Relaxed structures from a DFT study of SiCl4 adsorbed on fluorinated β-Ga2O3(010), with 2.9 terminal F and 8.7 bridging F per nm²

They can include metastable forms and reference structures, such as a clean host or a free molecule. Learned potentials proposed many of the starting structures, and made any amorphous part.

A slab (Cl4F32Ga48O56Si), relaxed in r2SCAN+rVV10 with the first 48 atoms held:
141
Lattice="11.595 0 0 -2.9132 11.8541 0 0 0 31" pbc="T T F"
F 0.421 1.846 5.002
F 6.207 1.847 5.006
F 2.45 10.017 5.001
F 8.243 10.016 5
F 1.438 5.93 5.186
F 7.235 5.929 5.186
F 4.337 5.929 5.371
F 10.134 5.93 5.371
Ga 0.072 5.023 6.224
Ga 5.868 5.022 6.224
Ga 2.802 6.839 6.224
Ga 8.6 6.838 6.224
F 1.545 0.019 6.572
F 7.342 0.02 6.572
Ga 1.179 1.976 6.566
Ga 6.975 1.976 6.567
O 1.456 3.825 6.609
F 4.438 3.794 6.647
O 7.253 3.825 6.608
F 10.237 3.793 6.646
O 1.418 8.035 6.608
O 7.216 8.034 6.609
F -1.565 8.067 6.646
F 4.232 8.066 6.645
Ga 1.692 9.885 6.566
Ga 7.489 9.884 6.566
F 1.327 11.842 6.574
F 7.125 11.844 6.573
O 0.003 5.939 7.832
O 2.871 5.923 7.832
O 5.801 5.938 7.832
O 8.669 5.922 7.832
O 2.711 2.022 7.922
O 8.508 2.022 7.923
Ga 2.882 4.02 7.894
Ga 8.68 4.019 7.893
Ga -0.009 7.841 7.893
Ga 5.79 7.84 7.894
O 0.161 9.838 7.921
O 5.959 9.839 7.92
Ga 4.268 1.071 8.055
Ga 10.066 1.071 8.054
O 0.104 1.823 8.086
O 5.9 1.823 8.087
O 2.77 10.037 8.085
O 8.567 10.038 8.085
Ga -1.396 10.79 8.053
Ga 4.402 10.79 8.053
Ga -0.034 4.845 9.316
Ga 5.764 4.85 9.324
Ga 2.907 7.014 9.319
Ga 8.712 7.011 9.322
O 4.159 3.97 9.376
O 9.954 3.968 9.373
O -1.283 7.9 9.374
O 4.516 7.887 9.375
O 1.541 3.848 9.469
O 7.333 3.844 9.47
O 1.339 8.022 9.471
O 7.135 8.006 9.468
O 4.266 0.074 9.608
O 10.064 0.059 9.587
Ga 1.345 1.858 9.561
Ga 7.131 1.853 9.566
Ga 1.532 10.016 9.567
Ga 7.33 10.002 9.56
O -1.39 11.801 9.584
O 4.409 11.797 9.587
O 0.061 5.884 10.845
Ga 2.991 4.077 10.891
Ga 8.773 4.072 10.887
O 5.857 5.855 10.876
O 2.808 5.993 10.862
O 8.603 5.985 10.86
Ga -0.106 7.798 10.892
Ga 5.698 7.772 10.887
O 2.794 2.083 10.995
O 8.588 2.082 10.982
O 0.087 9.786 10.991
O 5.888 9.769 10.981
Ga 10.161 1.081 11.129
O 0.172 1.96 11.076
O 5.967 1.958 11.09
O 2.694 9.923 11.09
O 8.506 9.889 11.074
Ga -1.489 10.778 11.123
Ga 4.316 10.773 11.127
Ga 4.364 1.071 11.182
O 4.184 4.131 12.408
O 10.012 4.115 12.36
Ga 5.837 4.836 12.411
Ga 0.035 4.881 12.373
Ga 2.822 7.025 12.38
Ga 8.615 6.984 12.4
O -1.344 7.727 12.372
O 4.462 7.751 12.357
O 1.586 3.924 12.493
O 7.41 3.907 12.536
O 7.065 7.942 12.525
O 1.26 7.953 12.524
O 1.462 0.007 12.613
Ga 1.452 1.903 12.554
Ga 7.256 1.898 12.563
Ga 7.232 9.942 12.553
Ga 1.436 9.979 12.59
O 7.225 11.843 12.617
O 4.378 11.851 12.616
O 4.334 0.031 12.716
F -0.095 2.142 13.802
F 5.741 2.128 13.806
O 8.686 2.104 13.843
O -0.001 9.741 13.843
F 3.005 9.677 13.774
F 8.786 9.705 13.807
O 2.872 2.143 13.852
Ga 8.946 3.95 13.883
Ga 2.996 3.998 13.872
F 0.125 5.935 13.871
F 5.909 5.944 13.879
F 8.591 5.91 13.889
F 2.852 5.953 13.889
Ga -0.259 7.898 13.881
Ga 5.536 7.893 13.876
O 5.824 9.735 13.854
Ga 10.07 0.906 14.227
Ga -1.391 10.938 14.216
Ga 4.443 10.928 14.225
Ga 4.272 0.98 14.356
F 2.99 11.771 15.09
F 8.668 11.852 15.074
F 4.324 4.099 15.284
F -0.101 11.84 15.26
F 5.825 11.846 15.265
F 9.736 4.09 15.436
F 4.765 7.743 15.438
F -0.972 7.731 15.465
Cl 1.787 4.16 15.997
Cl 4.558 1.833 16.676
Si 3.694 3.785 16.954
Cl 4.91 5.261 17.617
Cl 2.786 3.26 18.748

A slab (Cl4F32Ga48O56Si), relaxed in r2SCAN+rVV10 with the first 48 atoms held:
141
Lattice="11.595 0 0 -2.9132 11.8541 0 0 0 31" pbc="T T F"
F 0.421 1.846 5.002
F 6.207 1.847 5.006
F 2.45 10.017 5.001
F 8.243 10.016 5
F 1.438 5.93 5.186
F 7.235 5.929 5.186
F 4.337 5.929 5.371
F 10.134 5.93 5.371
Ga 0.072 5.023 6.224
Ga 5.868 5.022 6.224
Ga 2.802 6.839 6.224
Ga 8.6 6.838 6.224
F 1.545 0.019 6.572
F 7.342 0.02 6.572
Ga 1.179 1.976 6.566
Ga 6.975 1.976 6.567
O 1.456 3.825 6.609
F 4.438 3.794 6.647
O 7.253 3.825 6.608
F 10.237 3.793 6.646
O 1.418 8.035 6.608
O 7.216 8.034 6.609
F -1.565 8.067 6.646
F 4.232 8.066 6.645
Ga 1.692 9.885 6.566
Ga 7.489 9.884 6.566
F 1.327 11.842 6.574
F 7.125 11.844 6.573
O 0.003 5.939 7.832
O 2.871 5.923 7.832
O 5.801 5.938 7.832
O 8.669 5.922 7.832
O 2.711 2.022 7.922
O 8.508 2.022 7.923
Ga 2.882 4.02 7.894
Ga 8.68 4.019 7.893
Ga -0.009 7.841 7.893
Ga 5.79 7.84 7.894
O 0.161 9.838 7.921
O 5.959 9.839 7.92
Ga 4.268 1.071 8.055
Ga 10.066 1.071 8.054
O 0.104 1.823 8.086
O 5.9 1.823 8.087
O 2.77 10.037 8.085
O 8.567 10.038 8.085
Ga -1.396 10.79 8.053
Ga 4.402 10.79 8.053
Ga 5.764 4.849 9.321
Ga -0.036 4.852 9.325
Ga 2.91 7.009 9.325
Ga 8.705 7.011 9.32
O 4.157 3.971 9.375
O 9.955 3.97 9.373
O -1.284 7.89 9.375
O 4.515 7.891 9.373
O 1.538 3.85 9.471
O 7.336 3.847 9.471
O 1.336 8.011 9.471
O 7.133 8.014 9.471
O 4.264 0.062 9.588
O 10.062 0.06 9.588
Ga 1.342 1.857 9.559
Ga 7.139 1.857 9.563
Ga 1.532 10.003 9.559
Ga 7.33 10.003 9.563
O -1.391 11.798 9.587
O 4.407 11.8 9.588
Ga 2.984 4.08 10.892
Ga 8.786 4.075 10.895
O 0.064 5.87 10.87
O 5.861 5.87 10.862
O 2.81 5.992 10.87
O 8.608 5.99 10.861
Ga -0.11 7.782 10.892
Ga 5.683 7.785 10.895
O 2.791 2.084 10.982
O 8.588 2.078 10.99
O 0.083 9.776 10.981
O 5.881 9.783 10.99
Ga 4.364 1.086 11.128
Ga 10.162 1.077 11.133
O 0.173 1.952 11.076
O 5.971 1.962 11.084
O 2.702 9.908 11.076
O 8.499 9.899 11.084
Ga -1.49 10.775 11.128
Ga 4.307 10.783 11.132
O 4.224 4.103 12.371
O 10.024 4.087 12.356
Ga 5.858 4.849 12.387
Ga 0.052 4.852 12.405
Ga 2.823 7.009 12.405
Ga 8.611 7.011 12.386
O -1.35 7.757 12.369
O 4.445 7.774 12.356
O 1.611 3.901 12.531
O 7.417 3.909 12.527
O 1.262 7.959 12.531
O 7.052 7.951 12.528
O 1.461 0.007 12.621
O 4.326 -0.001 12.621
O 7.266 0.017 12.628
Ga 1.452 1.909 12.554
Ga 7.254 1.921 12.563
Ga 7.216 9.939 12.564
Ga 1.422 9.952 12.553
O 7.204 11.844 12.629
F -0.097 2.113 13.797
O 2.877 2.106 13.847
F 5.69 2.143 13.817
F 2.971 9.748 13.796
F 8.778 9.717 13.818
O -0.002 9.754 13.847
O 8.669 2.115 13.877
Ga 3.134 3.957 13.882
Ga 8.973 3.954 13.911
F 2.769 5.901 13.864
F 8.627 5.896 13.851
F 0.105 5.96 13.864
F 5.839 5.964 13.852
Ga -0.261 7.904 13.881
Ga 5.497 7.907 13.91
O 5.802 9.746 13.878
Ga 4.259 0.91 14.227
Ga 10.06 0.912 14.231
Ga -1.385 10.95 14.227
Ga 4.41 10.949 14.231
F 5.794 0.012 15.094
F 8.675 11.848 15.093
F 2.894 0.003 15.271
F 8.691 0.004 15.276
F 10.044 4.089 15.299
F 4.421 7.774 15.296
F 3.845 4.104 15.474
F -0.979 7.759 15.47
Cl 7.01 4.21 15.963
Cl 7.451 7.606 15.983
Si 7.188 5.907 17.103
Cl 5.495 6.078 18.163
Cl 8.808 5.728 18.271

A slab (Cl4F32Ga48O56Si), relaxed in r2SCAN+rVV10 with the first 48 atoms held:
141
Lattice="11.595 0 0 -2.9132 11.8541 0 0 0 31" pbc="T T F"
F 0.421 1.846 5.002
F 6.207 1.847 5.006
F 2.45 10.017 5.001
F 8.243 10.016 5
F 1.438 5.93 5.186
F 7.235 5.929 5.186
F 4.337 5.929 5.371
F 10.134 5.93 5.371
Ga 0.072 5.023 6.224
Ga 5.868 5.022 6.224
Ga 2.802 6.839 6.224
Ga 8.6 6.838 6.224
F 1.545 0.019 6.572
F 7.342 0.02 6.572
Ga 1.179 1.976 6.566
Ga 6.975 1.976 6.567
O 1.456 3.825 6.609
F 4.438 3.794 6.647
O 7.253 3.825 6.608
F 10.237 3.793 6.646
O 1.418 8.035 6.608
O 7.216 8.034 6.609
F -1.565 8.067 6.646
F 4.232 8.066 6.645
Ga 1.692 9.885 6.566
Ga 7.489 9.884 6.566
F 1.327 11.842 6.574
F 7.125 11.844 6.573
O 0.003 5.939 7.832
O 2.871 5.923 7.832
O 5.801 5.938 7.832
O 8.669 5.922 7.832
O 2.711 2.022 7.922
O 8.508 2.022 7.923
Ga 2.882 4.02 7.894
Ga 8.68 4.019 7.893
Ga -0.009 7.841 7.893
Ga 5.79 7.84 7.894
O 0.161 9.838 7.921
O 5.959 9.839 7.92
Ga 4.268 1.071 8.055
Ga 10.066 1.071 8.054
O 0.104 1.823 8.086
O 5.9 1.823 8.087
O 2.77 10.037 8.085
O 8.567 10.038 8.085
Ga -1.396 10.79 8.053
Ga 4.402 10.79 8.053
Ga -0.034 4.85 9.321
Ga 5.765 4.852 9.325
Ga 2.906 7.014 9.32
Ga 8.707 7.01 9.323
O 4.161 3.971 9.366
O 9.956 3.969 9.372
O -1.284 7.893 9.375
O 4.514 7.89 9.375
O 1.539 3.848 9.469
O 7.335 3.846 9.472
O 1.336 8.018 9.471
O 7.134 8.011 9.469
O 4.267 0.068 9.6
O 10.064 0.06 9.588
Ga 1.344 1.857 9.561
Ga 7.135 1.855 9.564
Ga 1.532 10.01 9.565
Ga 7.33 10.002 9.56
O -1.39 11.8 9.585
O 4.409 11.798 9.587
Ga 2.99 4.076 10.879
Ga 8.783 4.072 10.889
O 0.065 5.876 10.859
O 5.87 5.868 10.869
O 2.805 5.992 10.86
O 8.609 5.986 10.864
Ga -0.112 7.79 10.893
Ga 5.688 7.778 10.892
O 2.793 2.08 10.986
O 8.59 2.082 10.985
O 0.084 9.782 10.988
O 5.88 9.772 10.984
Ga 10.164 1.082 11.129
O 0.174 1.962 11.079
O 5.971 1.953 11.087
O 2.697 9.912 11.088
O 8.502 9.898 11.078
Ga -1.49 10.78 11.125
Ga 4.31 10.777 11.129
Ga 4.364 1.075 11.162
O 4.222 4.117 12.341
O 10.028 4.105 12.359
Ga 0.061 4.861 12.388
Ga 5.856 4.853 12.408
Ga 2.813 7.001 12.393
Ga 8.612 6.992 12.399
O -1.35 7.743 12.371
O 4.449 7.74 12.371
O 1.617 3.912 12.52
O 7.419 3.908 12.537
O 1.258 7.951 12.531
O 7.063 7.955 12.526
O 1.457 0.013 12.616
O 7.273 0.003 12.623
Ga 1.458 1.915 12.558
Ga 7.252 1.907 12.563
Ga 7.222 9.944 12.554
Ga 1.426 9.963 12.575
O 7.214 11.845 12.619
O 4.329 0.012 12.679
F -0.1 2.138 13.804
O 2.888 2.127 13.849
F 5.725 2.117 13.815
O -0.005 9.744 13.842
F 2.991 9.7 13.801
F 8.777 9.712 13.815
O 8.681 2.106 13.85
Ga 3.14 3.973 13.866
Ga 8.958 3.952 13.88
F 0.091 5.932 13.876
F 2.769 5.918 13.883
F 8.609 5.911 13.885
F 5.944 5.969 13.862
Ga -0.264 7.896 13.882
Ga 5.53 7.898 13.884
O 5.805 9.743 13.853
Ga 10.061 0.906 14.227
Ga -1.395 10.939 14.213
Ga 4.42 10.939 14.227
Ga 4.267 0.945 14.307
F 11.571 0.002 15.083
F 2.92 11.813 15.101
F 4.301 4.21 15.185
F -0.087 11.843 15.26
F 5.788 11.852 15.269
F 9.752 4.08 15.434
F -0.966 7.747 15.474
F 4.784 7.743 15.458
Cl 1.572 3.774 16.194
Cl 4.425 1.896 16.859
Si 3.125 3.389 17.483
Cl 4.118 5.042 18.011
Cl 2.235 2.595 19.118

A slab (Cl4F32Ga48O56Si), relaxed in r2SCAN+rVV10 with the first 48 atoms held:
141
Lattice="11.595 0 0 -2.9132 11.8541 0 0 0 31" pbc="T T F"
F 0.421 1.846 5.002
F 6.207 1.847 5.006
F 2.45 10.017 5.001
F 8.243 10.016 5
F 1.438 5.93 5.186
F 7.235 5.929 5.186
F 4.337 5.929 5.371
F 10.134 5.93 5.371
Ga 0.072 5.023 6.224
Ga 5.868 5.022 6.224
Ga 2.802 6.839 6.224
Ga 8.6 6.838 6.224
F 1.545 0.019 6.572
F 7.342 0.02 6.572
Ga 1.179 1.976 6.566
Ga 6.975 1.976 6.567
O 1.456 3.825 6.609
F 4.438 3.794 6.647
O 7.253 3.825 6.608
F 10.237 3.793 6.646
O 1.418 8.035 6.608
O 7.216 8.034 6.609
F -1.565 8.067 6.646
F 4.232 8.066 6.645
Ga 1.692 9.885 6.566
Ga 7.489 9.884 6.566
F 1.327 11.842 6.574
F 7.125 11.844 6.573
O 0.003 5.939 7.832
O 2.871 5.923 7.832
O 5.801 5.938 7.832
O 8.669 5.922 7.832
O 2.711 2.022 7.922
O 8.508 2.022 7.923
Ga 2.882 4.02 7.894
Ga 8.68 4.019 7.893
Ga -0.009 7.841 7.893
Ga 5.79 7.84 7.894
O 0.161 9.838 7.921
O 5.959 9.839 7.92
Ga 4.268 1.071 8.055
Ga 10.066 1.071 8.054
O 0.104 1.823 8.086
O 5.9 1.823 8.087
O 2.77 10.037 8.085
O 8.567 10.038 8.085
Ga -1.396 10.79 8.053
Ga 4.402 10.79 8.053
Ga -0.033 4.849 9.323
Ga 5.761 4.849 9.324
Ga 2.907 7.016 9.312
Ga 8.71 7.007 9.324
O 4.155 3.97 9.39
O 9.954 3.971 9.376
O -1.285 7.894 9.374
O 4.517 7.889 9.372
O 7.334 3.846 9.47
O 1.54 3.851 9.474
O 1.335 8.016 9.466
O 7.134 8.005 9.468
O 4.266 0.07 9.599
O 10.062 0.061 9.587
Ga 1.343 1.864 9.561
Ga 7.132 1.857 9.564
Ga 1.528 10.01 9.56
Ga 7.329 10.003 9.558
O -1.391 11.805 9.583
O 4.406 11.801 9.585
Ga 2.989 4.083 10.916
Ga 8.777 4.074 10.891
O 0.056 5.877 10.861
O 5.846 5.851 10.879
O 2.81 5.994 10.851
O 8.596 5.984 10.863
Ga -0.113 7.793 10.893
Ga 5.699 7.774 10.884
O 2.792 2.092 10.988
O 8.587 2.085 10.985
O 0.08 9.787 10.979
O 5.89 9.774 10.973
Ga 10.162 1.082 11.128
O 0.172 1.961 11.08
O 5.962 1.969 11.088
O 2.7 9.902 11.075
O 8.504 9.893 11.071
Ga -1.492 10.781 11.122
Ga 4.313 10.767 11.12
Ga 4.359 1.078 11.158
Ga 2.816 7.057 12.347
O 4.461 7.775 12.345
O 10.001 4.122 12.379
Ga 5.822 4.833 12.412
Ga 0.032 4.881 12.399
Ga 8.608 6.983 12.404
O -1.358 7.738 12.368
O 1.579 3.918 12.528
O 7.395 3.903 12.543
O 4.166 4.137 12.467
O 7.059 7.943 12.525
O 1.239 7.965 12.498
O 1.464 0.006 12.617
O 7.278 0 12.606
Ga 1.455 1.904 12.556
Ga 7.252 1.901 12.557
Ga 7.232 9.942 12.55
Ga 1.426 9.959 12.565
O 7.222 11.845 12.615
O 4.341 0.003 12.662
F -0.103 2.135 13.808
O 2.896 2.115 13.815
F 5.72 2.116 13.82
O 8.674 2.097 13.847
F 2.812 6.022 13.829
O 0.002 9.747 13.848
F 3 9.672 13.767
O 5.814 9.742 13.841
F 8.783 9.715 13.8
Ga 8.921 3.948 13.895
Ga 2.97 3.996 13.938
F 5.877 5.943 13.878
F 8.563 5.912 13.894
F 0.097 5.957 13.884
Ga -0.279 7.904 13.882
Ga 5.527 7.898 13.871
Ga 10.069 0.906 14.222
Ga -1.384 10.944 14.223
Ga 4.433 10.927 14.208
Ga 4.261 0.931 14.287
F -2.906 11.85 15.081
F 2.954 11.773 15.059
F -0.042 11.847 15.269
F 5.824 11.837 15.257
F -1.05 7.774 15.444
F 9.681 4.089 15.461
F 4.856 7.747 15.476
Cl 2.799 4.289 16.044
F 4.623 1.805 16.254
Cl 6.431 4.13 16.3
Si 5.655 2.544 17.259
Cl 7.076 1.213 17.726
Cl 4.601 3.072 18.872

A slab (Cl4F32Ga48O56Si), relaxed in r2SCAN+rVV10 with the first 48 atoms held:
141
Lattice="11.595 0 0 -2.9132 11.8541 0 0 0 31" pbc="T T F"
F 0.421 1.846 5.002
F 6.207 1.847 5.006
F 2.45 10.017 5.001
F 8.243 10.016 5
F 1.438 5.93 5.186
F 7.235 5.929 5.186
F 4.337 5.929 5.371
F 10.134 5.93 5.371
Ga 0.072 5.023 6.224
Ga 5.868 5.022 6.224
Ga 2.802 6.839 6.224
Ga 8.6 6.838 6.224
F 1.545 0.019 6.572
F 7.342 0.02 6.572
Ga 1.179 1.976 6.566
Ga 6.975 1.976 6.567
O 1.456 3.825 6.609
F 4.438 3.794 6.647
O 7.253 3.825 6.608
F 10.237 3.793 6.646
O 1.418 8.035 6.608
O 7.216 8.034 6.609
F -1.565 8.067 6.646
F 4.232 8.066 6.645
Ga 1.692 9.885 6.566
Ga 7.489 9.884 6.566
F 1.327 11.842 6.574
F 7.125 11.844 6.573
O 0.003 5.939 7.832
O 2.871 5.923 7.832
O 5.801 5.938 7.832
O 8.669 5.922 7.832
O 2.711 2.022 7.922
O 8.508 2.022 7.923
Ga 2.882 4.02 7.894
Ga 8.68 4.019 7.893
Ga -0.009 7.841 7.893
Ga 5.79 7.84 7.894
O 0.161 9.838 7.921
O 5.959 9.839 7.92
Ga 4.268 1.071 8.055
Ga 10.066 1.071 8.054
O 0.104 1.823 8.086
O 5.9 1.823 8.087
O 2.77 10.037 8.085
O 8.567 10.038 8.085
Ga -1.396 10.79 8.053
Ga 4.402 10.79 8.053
Ga -0.033 4.845 9.319
Ga 5.761 4.85 9.322
Ga 2.913 7.008 9.324
Ga 8.705 7.019 9.314
O 4.158 3.964 9.374
O 9.956 3.966 9.371
O -1.281 7.892 9.373
O 4.514 7.894 9.373
O 1.535 3.837 9.475
O 7.336 3.85 9.469
O 1.338 8.008 9.467
O 7.134 8.022 9.469
O 4.266 0.057 9.585
O 10.06 0.076 9.604
Ga 1.336 1.848 9.571
Ga 7.139 1.86 9.561
Ga 1.531 10.001 9.557
Ga 7.326 10.017 9.562
O -1.388 11.793 9.595
O 4.404 11.805 9.582
Ga 2.986 4.06 10.892
Ga 8.781 4.084 10.881
O 0.069 5.859 10.862
O 5.854 5.88 10.857
O 2.811 5.973 10.857
O 8.606 5.998 10.853
Ga -0.1 7.775 10.886
Ga 5.688 7.799 10.893
O 2.789 2.075 10.989
O 8.586 2.088 10.997
O 0.088 9.772 10.987
O 5.88 9.793 10.984
Ga 4.363 1.076 11.127
O 0.177 1.932 11.106
O 5.963 1.968 11.076
O 2.712 9.891 11.067
O 8.489 9.93 11.079
Ga -1.485 10.776 11.145
Ga 4.308 10.787 11.124
Ga 10.154 1.074 11.173
O 4.215 4.113 12.376
O 10.015 4.109 12.362
Ga 0.057 4.847 12.395
Ga 5.84 4.881 12.393
Ga 2.821 6.977 12.393
Ga 8.605 7.04 12.369
O -1.335 7.734 12.358
O 4.442 7.747 12.364
O 1.605 3.888 12.546
O 7.397 3.931 12.511
O 1.266 7.926 12.509
O 7.037 7.963 12.508
Ga 1.447 9.932 12.545
O 7.259 0.019 12.614
Ga 1.447 1.883 12.586
Ga 7.238 1.923 12.555
Ga 7.229 9.976 12.578
O 1.433 11.839 12.612
O 10.112 0.03 12.706
O -1.425 11.832 12.663
F 8.814 9.675 13.711
O 2.882 2.09 13.849
F 5.692 2.16 13.811
F 8.529 5.958 13.841
F 2.988 9.699 13.796
F -0.113 2.088 13.852
O 8.619 2.164 13.88
Ga 3.129 3.941 13.889
Ga 8.896 4.008 13.851
F 0.101 5.926 13.882
F 2.779 5.908 13.882
F 5.868 5.949 13.883
Ga -0.255 7.865 13.874
Ga 5.521 7.911 13.88
O 0.065 9.703 13.858
O 5.801 9.756 13.852
Ga 4.295 0.911 14.218
Ga 4.397 10.937 14.215
Ga 9.969 0.969 14.332
Ga -1.281 10.883 14.258
F 5.823 0.001 15.068
F 8.572 0.015 15.29
F 0.161 11.816 15.279
F 9.685 4.307 15.386
F -1.026 7.758 15.438
F 3.842 4.096 15.476
F 4.771 7.774 15.45
Cl -2.848 11.664 15.686
F 9.997 1.996 16.417
Cl 0.842 3.675 16.657
Si 10.812 2.854 17.512
Cl 9.584 4.169 18.38
Cl -0.193 1.49 18.878

A slab (Cl4F32Ga48O56Si), relaxed in r2SCAN+rVV10 with the first 48 atoms held:
141
Lattice="11.595 0 0 -2.9132 11.8541 0 0 0 31" pbc="T T F"
F 0.421 1.846 5.002
F 6.207 1.847 5.006
F 2.45 10.017 5.001
F 8.243 10.016 5
F 1.438 5.93 5.186
F 7.235 5.929 5.186
F 4.337 5.929 5.371
F 10.134 5.93 5.371
Ga 0.072 5.023 6.224
Ga 5.868 5.022 6.224
Ga 2.802 6.839 6.224
Ga 8.6 6.838 6.224
F 1.545 0.019 6.572
F 7.342 0.02 6.572
Ga 1.179 1.976 6.566
Ga 6.975 1.976 6.567
O 1.456 3.825 6.609
F 4.438 3.794 6.647
O 7.253 3.825 6.608
F 10.237 3.793 6.646
O 1.418 8.035 6.608
O 7.216 8.034 6.609
F -1.565 8.067 6.646
F 4.232 8.066 6.645
Ga 1.692 9.885 6.566
Ga 7.489 9.884 6.566
F 1.327 11.842 6.574
F 7.125 11.844 6.573
O 0.003 5.939 7.832
O 2.871 5.923 7.832
O 5.801 5.938 7.832
O 8.669 5.922 7.832
O 2.711 2.022 7.922
O 8.508 2.022 7.923
Ga 2.882 4.02 7.894
Ga 8.68 4.019 7.893
Ga -0.009 7.841 7.893
Ga 5.79 7.84 7.894
O 0.161 9.838 7.921
O 5.959 9.839 7.92
Ga 4.268 1.071 8.055
Ga 10.066 1.071 8.054
O 0.104 1.823 8.086
O 5.9 1.823 8.087
O 2.77 10.037 8.085
O 8.567 10.038 8.085
Ga -1.396 10.79 8.053
Ga 4.402 10.79 8.053
Ga 5.765 4.844 9.312
Ga -0.037 4.853 9.323
Ga 2.91 7.014 9.323
Ga 8.704 7.01 9.324
O 4.157 3.97 9.372
O 9.956 3.969 9.373
O -1.285 7.891 9.374
O 4.515 7.893 9.383
O 7.336 3.843 9.467
O 1.538 3.854 9.468
O 1.338 8.016 9.471
O 7.132 8.012 9.475
O 4.265 0.059 9.586
O 10.064 0.054 9.584
Ga 7.145 1.848 9.561
Ga 1.343 1.857 9.558
Ga 1.54 10.003 9.567
Ga 7.332 9.998 9.566
O -1.392 11.799 9.588
O 4.405 11.787 9.601
O 5.862 5.869 10.848
Ga 2.978 4.085 10.886
Ga 8.785 4.067 10.893
O 0.071 5.881 10.86
O 2.816 6.003 10.872
O 8.611 5.986 10.864
Ga -0.113 7.791 10.891
Ga 5.682 7.781 10.908
O 2.788 2.088 10.976
O 8.593 2.069 10.977
O 0.086 9.775 10.984
O 5.881 9.771 10.999
Ga 4.362 1.089 11.121
Ga 10.166 1.075 11.124
O 0.169 1.967 11.072
O 5.977 1.951 11.079
O 2.708 9.9 11.094
O 8.502 9.896 11.086
Ga -1.488 10.778 11.131
Ga 4.314 10.784 11.164
O 4.216 4.108 12.353
O 10.034 4.112 12.361
Ga 5.866 4.813 12.35
Ga 0.064 4.873 12.395
Ga 2.83 7.01 12.408
Ga 8.621 6.989 12.4
O -1.342 7.744 12.377
O 4.476 7.732 12.422
Ga 1.446 1.922 12.548
O 1.618 3.921 12.521
O 7.439 3.897 12.497
O 7.072 7.947 12.546
O 1.271 7.959 12.546
O 1.454 0.02 12.615
O 4.308 0.009 12.611
Ga 7.251 1.897 12.568
Ga 7.22 9.946 12.571
Ga 1.429 9.962 12.568
O 7.217 11.848 12.619
O 4.343 11.849 12.678
O 2.855 2.126 13.845
O 8.678 2.117 13.838
F -0.102 2.157 13.802
F 5.678 2.19 13.764
F 5.948 5.874 13.816
F 2.97 9.74 13.843
F 8.782 9.724 13.821
O -0.008 9.763 13.836
Ga 3.147 3.97 13.877
Ga 8.956 3.958 13.877
F 0.094 5.945 13.881
F 2.782 5.921 13.889
F 8.611 5.912 13.887
Ga -0.252 7.91 13.883
Ga 5.594 7.871 13.929
O 5.799 9.736 13.861
Ga 4.237 0.944 14.21
Ga 10.073 0.928 14.216
Ga -1.388 10.963 14.225
Ga 4.425 10.929 14.31
F 0.007 0.02 15.079
F 5.701 0.09 15.057
F 2.866 0.018 15.265
F 8.755 0.035 15.263
F 9.711 4.082 15.448
F 3.882 4.093 15.456
F -0.914 7.77 15.495
Cl 5.057 7.479 15.955
F 4.165 10.307 16.351
Cl 1.589 9.004 16.874
Si 3.123 10.083 17.571
Cl 5.457 0.047 18.192
Cl 4.148 9.137 19.005
